Relaxed surfaces of GaAl2CoO6 (Cm)

Miller indices refer to the conventional cell with roughly a = 11.9 Å, b = 2.9 Å, c = 5.7 Å, beta = 104.0°. A slab's termination, or an adsorbate's site, needn't be the most stable one. Unless it was free, the lattice is the bulk crystal's, which may come from another functional.

A (100) slab (6 Al, 3 Co, 3 Ga and 18 O atoms), relaxed in r2SCAN with the first 10 atoms held:
30
Lattice="2.9336 0 0 0 5.6695 0 0 0 29.5152" pbc="T T F"
O 1.467 4.326 12.766
O 1.467 1.21 12.857
Co 0 5.639 12.898
Al 1.467 2.768 13.718
O 0 2.828 14.696
O 0 5.597 14.767
Ga 1.467 5.664 15.82
Al 0 2.747 16.586
O 1.467 1.594 16.676
O 1.467 4.054 16.75
O 0 0.152 7.085
O 0 2.652 7.111
Co 1.467 1.4 7.223
Al 0 4.243 7.949
O 1.467 1.367 9.034
O 1.467 4.252 8.951
Ga 0 1.426 10.087
Al 1.467 4.174 10.824
O 0 3.02 10.937
O 0 5.483 10.997
O 0 2.9 18.511
O 0 5.437 18.578
Co 1.467 4.208 18.659
Al 0 1.327 19.414
O 1.467 1.38 20.374
O 1.467 4.196 20.548
Ga 0 4.211 21.634
Al 1.467 1.379 22.208
O 0 0.186 22.481
O 0 2.568 22.489

A (010) slab (14 Al, 7 Co, 7 Ga and 42 O atoms), relaxed in r2SCAN:
70
Lattice="5.6695 0 0 2.8094 11.511 0 0 0 22.8208" pbc="T T F"
O 2.833 5.715 6.881
O 5.645 9.279 6.869
O 5.917 1.932 6.955
O 5.698 5.878 7.024
Ga 4.323 1.329 7.143
O 2.742 2.104 7.07
O 2.614 9.488 7.053
Co 2.822 4.021 7.213
Al 5.657 7.554 7.321
Al 4.167 10.073 7.28
Ga 2.854 6.771 8.345
O 4.19 0.002 8.381
Al 1.384 1.785 8.352
Al 5.644 4.807 8.37
O 4.298 11.379 8.429
O 1.507 3.77 8.491
O 4.094 3.88 8.516
Co 7.074 9.648 8.453
O 4.388 7.745 8.587
O 6.948 7.761 8.587
Ga 4.29 1.022 9.916
O 5.911 1.852 9.902
O 2.691 1.983 9.94
O 5.68 5.695 9.936
O 2.78 5.767 9.9
O 2.608 9.701 9.936
Co 2.828 3.895 9.961
Al 5.592 7.584 10.013
O 5.732 9.532 9.962
Al 4.194 10.502 9.968
O 4.188 0.01 11.41
Al 1.374 1.828 11.41
O 1.505 3.755 11.41
O 4.061 3.867 11.41
Al 5.62 4.723 11.41
Ga 2.828 6.772 11.41
O 4.411 7.669 11.41
O 6.905 7.751 11.41
Co 7.049 9.674 11.41
O 4.264 11.472 11.41
Al 5.592 7.584 12.808
Ga 4.29 1.022 12.905
O 5.911 1.852 12.919
O 2.691 1.983 12.881
Co 2.828 3.895 12.86
O 5.68 5.695 12.885
O 2.78 5.767 12.921
O 5.732 9.532 12.859
O 2.608 9.701 12.885
Al 4.194 10.502 12.853
O 4.388 7.745 14.233
O 6.948 7.761 14.234
O 1.507 3.77 14.33
O 4.094 3.88 14.305
O 4.19 0.002 14.44
Co 7.074 9.648 14.368
O 4.298 11.379 14.392
Al 1.384 1.785 14.468
Al 5.644 4.807 14.451
Ga 2.854 6.771 14.476
Al 5.657 7.554 15.5
Al 4.167 10.073 15.541
Co 2.822 4.021 15.608
Ga 4.323 1.329 15.678
O 2.742 2.104 15.751
O 5.698 5.878 15.797
O 2.614 9.488 15.768
O 5.917 1.932 15.866
O 2.833 5.715 15.94
O 5.645 9.279 15.952

A (20-1) slab (6 Al, 3 Co, 3 Ga and 18 O atoms), relaxed in r2SCAN with the first 10 atoms held:
30
Lattice="2.9336 0 0 1.4668 7.1483 0 0 0 26.6286" pbc="T T F"
Ga 1.467 0.392 11.575
O 2.934 1.279 12.145
O 1.467 3.645 12.308
O 2.934 5.902 12.354
Co 2.934 2.759 13.287
Al 1.467 5.291 13.336
O 1.467 2.056 14.31
O 2.934 4.384 14.292
O 1.467 6.764 14.522
Al 1.467 0.439 15.054
O 2.934 4.876 7.064
Ga 1.467 3.994 7.576
O 1.467 7.042 7.769
O 1.467 2.23 7.875
Co 2.934 6.158 8.532
Al 2.934 1.434 8.719
O 1.467 5.059 9.35
O 1.467 0.502 9.741
O 2.934 2.868 10.008
Al 1.467 3.685 10.494
Ga 2.934 4.202 16.133
O 1.467 5.134 16.597
O 1.467 0.429 16.859
O 2.934 2.899 17.433
Co 1.467 6.589 17.812
Al 1.467 1.76 18.304
O 2.934 5.753 18.705
O 2.934 0.922 18.936
Al 2.934 4.043 19.002
O 1.467 3.298 19.524

A (40-1) slab (8 Al, 4 Co, 4 Ga and 24 O atoms), relaxed in r2SCAN with the first 14 atoms held:
40
Lattice="2.9336 0 0 1.4668 11.4592 0 0 0 25.7728" pbc="T T F"
O 2.934 2.906 10.734
O 2.934 9.801 11.092
O 1.467 5.011 11.826
O 2.934 0.434 12.252
Co 2.934 3.808 12.371
Ga 2.934 8.876 12.705
O 2.934 7.063 12.768
O 1.467 2.757 13.029
Al 1.467 0.977 13.068
Al 1.467 6.112 13.425
O 1.467 9.463 13.582
O 2.934 4.899 13.94
O 1.467 0.108 14.674
O 1.467 6.99 15.1
O 1.467 5.434 7.187
O 2.934 8.203 7.529
Ga 1.467 7.198 7.67
Al 2.934 4.419 7.909
O 1.467 3.28 8.213
O 1.467 9.969 9.031
Co 2.934 8.88 9.396
O 2.934 5.331 9.485
O 1.467 7.549 9.718
Ga 1.467 2.337 9.817
O 1.467 0.558 9.942
Al 1.467 5.876 10.274
Al 1.467 11.043 10.523
Co 1.467 10.332 15.246
Ga 2.934 3.957 15.496
O 2.934 9.274 15.841
Al 2.934 7.533 15.932
O 2.934 2.255 16.16
O 1.467 4.569 16.37
Al 1.467 0.841 16.523
O 1.467 11.328 16.828
O 2.934 6.627 17.482
Co 1.467 5.493 17.925
Al 2.934 2.711 18.061
O 1.467 1.831 18.255
O 2.934 4.404 18.537
